Relaxed structures: In3Se4

In In3Se4, one Se atom in 16 (3-fold site) was replaced by P, S or Te. All runs used one cell of 28 atoms, in which the atoms and the lattice relaxed.

P substituting for Se (3-fold site) in In3Se4 (R-3m), 1 in 16, relaxed in r2SCAN+D3(BJ):
{"group": "R3m", "cell": {"a": 8.002, "c": 38.073}, "sites": [["In", "3a", 0, 0, 0.0003], ["In", "3a", 0, 0, 0.4269], ["In", "3a", 0, 0, 0.5751], ["In", "9b", 0.0021, 0.501, 0.4267], ["In", "9b", 0.0025, 0.5012, 0.9997], ["In", "9b", 0.0137, 0.5069, 0.5695], ["P", "3a", 0, 0, 0.8725], ["Se", "3a", 0, 0, 0.1269], ["Se", "3a", 0, 0, 0.2911], ["Se", "3a", 0, 0, 0.7101], ["Se", "9b", 0.0001, 0.5, 0.1276], ["Se", "9b", 0.0034, 0.5017, 0.2923], ["Se", "9b", 0.1674, 0.3348, 0.0431], ["Se", "9b", 0.1685, 0.337, 0.2067]]}

P substituting for Se (3-fold site) in In3Se4 (R-3m), 1 in 16, relaxed in rVV10:
{"group": "R3m", "cell": {"a": 8.192, "c": 38.077}, "sites": [["In", "3a", 0, 0, 0.0004], ["In", "3a", 0, 0, 0.4296], ["In", "3a", 0, 0, 0.5725], ["In", "9b", 0.002, 0.501, 0.4287], ["In", "9b", 0.0026, 0.5013, 0.9996], ["In", "9b", 0.0139, 0.507, 0.5676], ["P", "3a", 0, 0, 0.8697], ["Se", "3a", 0, 0, 0.1299], ["Se", "3a", 0, 0, 0.2898], ["Se", "3a", 0, 0, 0.7112], ["Se", "9b", 0.0029, 0.5014, 0.2911], ["Se", "9b", 0.1673, 0.3346, 0.4642], ["Se", "9b", 0.1674, 0.3347, 0.0442], ["Se", "9b", 0.1679, 0.3358, 0.2036]]}

P substituting for Se (3-fold site) in In3Se4 (R-3m), 1 in 16, relaxed in HSE06+D3(BJ):
{"group": "R3m", "cell": {"a": 7.921, "c": 37.006}, "sites": [["In", "3a", 0, 0, 0.0003], ["In", "3a", 0, 0, 0.4285], ["In", "3a", 0, 0, 0.5733], ["In", "9b", 0.0021, 0.5011, 0.4281], ["In", "9b", 0.0028, 0.5014, 0.9997], ["In", "9b", 0.0149, 0.5074, 0.5684], ["P", "3a", 0, 0, 0.8699], ["Se", "3a", 0, 0, 0.129], ["Se", "3a", 0, 0, 0.2902], ["Se", "3a", 0, 0, 0.7107], ["Se", "9b", 0.0028, 0.5014, 0.2915], ["Se", "9b", 0.1669, 0.3337, 0.4632], ["Se", "9b", 0.1673, 0.3346, 0.0438], ["Se", "9b", 0.168, 0.3359, 0.2047]]}

S substituting for Se (3-fold site) in In3Se4 (R-3m), 1 in 16, relaxed in r2SCAN+D3(BJ):
{"group": "R3m", "cell": {"a": 7.961, "c": 38.289}, "sites": [["In", "3a", 0, 0, 0], ["In", "3a", 0, 0, 0.4269], ["In", "3a", 0, 0, 0.5737], ["In", "9b", 0.0003, 0.5001, 0.4262], ["In", "9b", 0.0011, 0.5005, 0.9998], ["In", "9b", 0.0038, 0.5019, 0.5731], ["S", "3a", 0, 0, 0.8765], ["Se", "3a", 0, 0, 0.127], ["Se", "3a", 0, 0, 0.2903], ["Se", "3a", 0, 0, 0.7092], ["Se", "9b", 0.1667, 0.3335, 0.6236], ["Se", "9b", 0.1668, 0.3336, 0.0427], ["Se", "9b", 0.1668, 0.3337, 0.206], ["Se", "9b", 0.1672, 0.3344, 0.4606]]}

S substituting for Se (3-fold site) in In3Se4 (R-3m), 1 in 16, relaxed in rVV10:
{"group": "R3m", "cell": {"a": 8.157, "c": 38.302}, "sites": [["In", "3a", 0, 0, 0.4283], ["In", "3a", 0, 0, 0.5708], ["In", "3a", 0, 0, 0.9999], ["In", "9b", 0.1669, 0.3337, 0.905], ["In", "9b", 0.1674, 0.3348, 0.3336], ["In", "9b", 0.169, 0.338, 0.7624], ["S", "3a", 0, 0, 0.1264], ["Se", "3a", 0, 0, 0.2899], ["Se", "3a", 0, 0, 0.7107], ["Se", "3a", 0, 0, 0.8701], ["Se", "9b", 0.0003, 0.5001, 0.7108], ["Se", "9b", 0.0005, 0.5003, 0.2895], ["Se", "9b", 0.0005, 0.5003, 0.1303], ["Se", "9b", 0.0014, 0.5007, 0.8697]]}

S substituting for Se (3-fold site) in In3Se4 (R-3m), 1 in 16, relaxed in HSE06+D3(BJ):
{"group": "R3m", "cell": {"a": 7.878, "c": 37.31}, "sites": [["In", "3a", 0, 0, 0.0001], ["In", "3a", 0, 0, 0.4284], ["In", "3a", 0, 0, 0.5726], ["In", "9b", 0.0004, 0.5002, 0.4275], ["In", "9b", 0.0013, 0.5006, 0.9997], ["In", "9b", 0.0039, 0.502, 0.5717], ["S", "3a", 0, 0, 0.8745], ["Se", "3a", 0, 0, 0.129], ["Se", "3a", 0, 0, 0.2895], ["Se", "3a", 0, 0, 0.7098], ["Se", "9b", 0.1669, 0.3337, 0.623], ["Se", "9b", 0.1669, 0.3339, 0.2039], ["Se", "9b", 0.167, 0.3339, 0.0434], ["Se", "9b", 0.1675, 0.3349, 0.4628]]}
